Relaxed surfaces of SrCaHf2O6 (Pmc21)

Miller indices refer to the conventional cell with roughly a = 8.1 Å, b = 5.7 Å, c = 5.7 Å. A slab's termination, or an adsorbate's site, needn't be the most stable one. Unless it was free, the lattice is the bulk crystal's, which may come from another functional.

A (100) slab (4 Ca, 8 Hf, 24 O and 4 Sr atoms), relaxed in r2SCAN+rVV10 with the first 16 atoms held:
40
Lattice="5.645 0 0 0 5.754 0 0 0 29.9205" pbc="T T F"
O 2.576 1.682 13.429
O 3.069 4.559 13.429
Hf 4.228 2.872 13.778
Hf 1.417 5.749 13.778
O 5.385 1.179 14.169
O 0.26 4.056 14.169
O 1.975 0.213 15.751
Ca 1.371 2.613 15.751
O 3.67 3.09 15.751
Ca 4.274 5.49 15.751
O 5.385 1.179 17.333
O 0.26 4.056 17.333
Hf 4.228 2.872 17.724
Hf 1.417 5.749 17.724
O 2.576 1.682 18.074
O 3.069 4.559 18.074
O 1.908 0.269 7.703
O 3.737 3.146 7.703
Ca 1.598 2.536 7.915
Ca 4.048 5.413 7.915
O 5.314 1.099 9.307
O 0.331 3.976 9.307
Hf 4.256 2.841 9.633
Hf 1.389 5.718 9.633
O 2.529 1.729 9.968
O 3.116 4.606 9.968
Sr 4.176 0.212 11.74
O 4.643 2.781 11.724
Sr 1.469 3.089 11.74
O 1.002 5.658 11.724
O 4.635 2.83 19.782
O 1.01 5.707 19.782
Sr 4.153 0.142 19.895
Sr 1.492 3.019 19.895
O 2.735 1.543 21.527
O 2.91 4.42 21.527
Hf 1.344 0.037 21.733
Hf 4.301 2.914 21.733
O 5.509 1.33 22.061
O 0.136 4.207 22.061

A (010) slab (4 Ca, 8 Hf, 24 O and 4 Sr atoms), relaxed in r2SCAN+rVV10:
40
Lattice="5.754 0 0 0 8.0512 0 0 0 26.198" pbc="T T F"
O 4.792 2.093 8.001
O 4.792 5.958 8.001
O 2.524 4.026 8.328
Ca 0.2 4.026 8.649
Sr 0.137 0 8.71
O 2.766 0 8.916
Hf 3.093 2.13 8.914
Hf 3.093 5.922 8.914
O 1.177 2.264 10.007
O 1.177 5.788 10.007
O 3.917 2.419 10.664
O 3.917 5.632 10.664
O 5.52 0 11.179
Sr 2.992 0 11.673
Hf 5.75 2.018 11.659
Ca 2.567 4.026 11.746
Hf 5.75 6.033 11.659
O 0.175 4.026 12.171
O 1.618 1.675 12.867
O 1.618 6.376 12.867
O 4.495 1.675 13.331
O 4.495 6.376 13.331
O 3.052 4.026 14.027
Sr 0.115 0 14.525
Hf 2.873 2.018 14.539
Ca 5.444 4.026 14.452
Hf 2.873 6.033 14.539
O 2.643 0 15.019
O 1.04 2.419 15.534
O 1.04 5.632 15.534
O 4.054 2.264 16.19
O 4.054 5.788 16.19
O 5.643 0 17.282
Hf 0.216 2.13 17.284
Hf 0.216 5.922 17.284
Sr 3.014 0 17.488
Ca 3.077 4.026 17.549
O 5.401 4.026 17.87
O 1.915 2.093 18.197
O 1.915 5.958 18.197

A (011) slab (6 Ca, 12 Hf, 36 O and 6 Sr atoms), relaxed in r2SCAN+rVV10 with the first 20 atoms held:
60
Lattice="8.0512 0 0 0 8.0607 0 0 0 26.0322" pbc="T T F"
O 0 0.608 11.73
O 2.444 6.883 11.732
O 5.607 6.883 11.732
O 4.026 4.318 11.846
Hf 2.053 0.842 12.1
Hf 5.998 0.842 12.1
Hf 2.053 4.864 12.091
Hf 5.998 4.864 12.091
O 0 5.23 12.332
O 1.703 2.848 12.445
O 6.348 2.848 12.445
O 4.026 1.077 12.65
Ca 4.026 7.002 13.9
Ca 4.026 3.028 13.958
O 1.703 0.45 14.109
O 6.348 0.45 14.109
O 2.444 5.193 14.118
O 5.607 5.193 14.118
Sr 0 2.62 14.219
Sr 0 6.733 14.303
O 0 4.981 7.689
O 4.026 0.628 7.828
O 2.211 2.917 7.819
O 5.84 2.917 7.819
Hf 1.953 4.892 8.146
Hf 6.099 4.892 8.146
Hf 2.063 0.939 8.18
Hf 5.988 0.939 8.18
O 0 0.953 8.393
O 4.026 5.028 8.439
O 1.978 6.94 8.474
O 6.073 6.94 8.474
Ca 4.026 3.045 9.759
Ca 4.026 6.991 9.769
Sr 0 6.811 10.05
O 2.404 1.286 10.086
O 5.647 1.286 10.086
O 1.675 4.57 10.058
O 6.376 4.57 10.058
Sr 0 2.732 10.221
O 4.026 0.222 15.834
O 2.489 2.783 15.799
O 5.562 2.783 15.799
O 0 4.555 15.776
Hf 2.027 0.769 16.142
Hf 6.024 0.769 16.142
Hf 2.063 4.789 16.195
Hf 5.988 4.789 16.195
O 0 1.202 16.345
O 1.665 6.809 16.488
O 6.387 6.809 16.488
O 4.026 5.09 16.755
Ca 4.026 2.746 17.803
Ca 4.026 7.218 17.822
O 2.47 1.005 18.109
O 5.581 1.005 18.109
Sr 0 2.69 18.243
O 1.613 4.453 18.153
O 6.438 4.453 18.153
Sr 0 6.33 18.187

A (001) slab (4 Ca, 8 Hf, 24 O and 4 Sr atoms), relaxed in r2SCAN+rVV10 with the first 16 atoms held:
40
Lattice="5.645 0 0 0 8.0512 0 0 0 26.4051" pbc="T T F"
Ca 4.274 4.026 11.508
O 0.989 0 11.675
Hf 1.417 2.053 11.767
Hf 1.417 5.998 11.767
Sr 4.175 0 11.981
O 1.975 4.026 11.985
O 5.385 2.444 12.951
O 5.385 5.607 12.951
O 2.576 1.703 13.454
O 2.576 6.348 13.454
Ca 1.371 4.026 14.385
O 4.656 0 14.552
Hf 4.228 2.053 14.644
Hf 4.228 5.998 14.644
Sr 1.47 0 14.858
O 3.67 4.026 14.862
O 2.472 2.007 7.944
O 2.472 6.045 7.944
O 4.657 0 8.693
Ca 1.617 4.026 8.715
Sr 1.427 0 8.932
Hf 4.114 1.978 8.961
O 4.041 4.026 9.037
Hf 4.114 6.074 8.961
O 0.353 2.353 10.012
O 0.353 5.698 10.012
O 3.175 1.769 10.657
O 3.175 6.282 10.657
O 0.376 2.389 15.693
O 0.376 5.662 15.693
O 3.121 1.733 16.361
O 3.121 6.318 16.361
Hf 1.258 2.118 17.435
Ca 4.163 4.026 17.398
Hf 1.258 5.933 17.435
O 1.256 0 17.559
Sr 4.256 0 17.828
O 1.937 4.026 17.803
O 5.226 2.222 18.376
O 5.226 5.829 18.376

A (100) slab (8 Ca, 16 Hf, 48 O and 8 Sr atoms), relaxed in r2SCAN+rVV10:
80
Lattice="5.754 0 0 0 11.2901 0 0 0 31.5023" pbc="T T F"
O 3.166 7.587 7.68
O 0.289 9.348 7.68
Ca 5.424 7.24 7.948
Ca 2.547 9.695 7.948
O 1.122 5.872 9.231
O 3.999 11.063 9.231
O 1.315 0.204 9.368
O 4.192 5.441 9.368
Hf 2.843 6.962 9.522
Hf 5.72 9.973 9.522
Hf 2.902 1.38 9.843
Hf 0.025 4.265 9.843
O 4.485 2.671 10.021
O 1.608 2.974 10.021
O 4.522 8.283 9.953
O 1.645 8.653 9.953
Sr 0.195 7.222 11.639
Sr 3.072 9.713 11.639
O 2.84 0.941 11.74
Sr 0.186 1.433 11.713
Sr 3.062 4.212 11.713
O 5.717 4.704 11.74
O 2.763 6.654 11.718
O 5.64 10.281 11.718
O 4.53 2.611 13.374
O 1.653 3.034 13.374
O 4.559 8.218 13.436
O 1.682 8.717 13.436
Hf 2.865 7.053 13.739
Hf 5.741 9.882 13.739
Hf 2.874 1.434 13.826
Hf 5.751 4.211 13.826
O 1.194 0.255 14.17
O 4.071 5.39 14.17
O 1.208 5.869 14.201
O 4.085 11.066 14.201
Ca 5.491 6.995 15.706
O 3.092 7.639 15.746
O 0.215 9.296 15.746
Ca 2.614 9.94 15.706
Ca 5.491 1.35 15.797
O 3.092 1.994 15.757
O 0.215 3.651 15.757
Ca 2.614 4.295 15.797
O 1.208 0.224 17.301
O 4.085 5.421 17.301
O 1.194 5.9 17.332
O 4.071 11.035 17.332
Hf 2.874 7.079 17.677
Hf 5.751 9.856 17.677
Hf 2.865 1.408 17.763
Hf 5.741 4.237 17.763
O 4.559 2.573 18.067
O 1.682 3.072 18.067
O 4.53 8.256 18.129
O 1.653 8.679 18.129
O 2.763 1.009 19.784
O 5.64 4.636 19.784
O 2.84 6.586 19.762
Sr 0.186 7.078 19.789
Sr 3.062 9.857 19.789
O 5.717 10.349 19.762
Sr 0.195 1.577 19.864
Sr 3.072 4.068 19.864
O 4.522 2.637 21.55
O 1.645 3.008 21.55
O 4.485 8.316 21.481
O 1.608 8.62 21.481
Hf 2.902 7.025 21.659
Hf 0.025 9.91 21.659
Hf 2.843 1.317 21.981
Hf 5.72 4.328 21.981
O 1.315 5.85 22.134
O 4.192 11.086 22.134
O 1.122 0.227 22.271
O 3.999 5.418 22.271
Ca 5.424 1.595 23.554
Ca 2.547 4.05 23.554
O 3.166 1.942 23.822
O 0.289 3.703 23.822
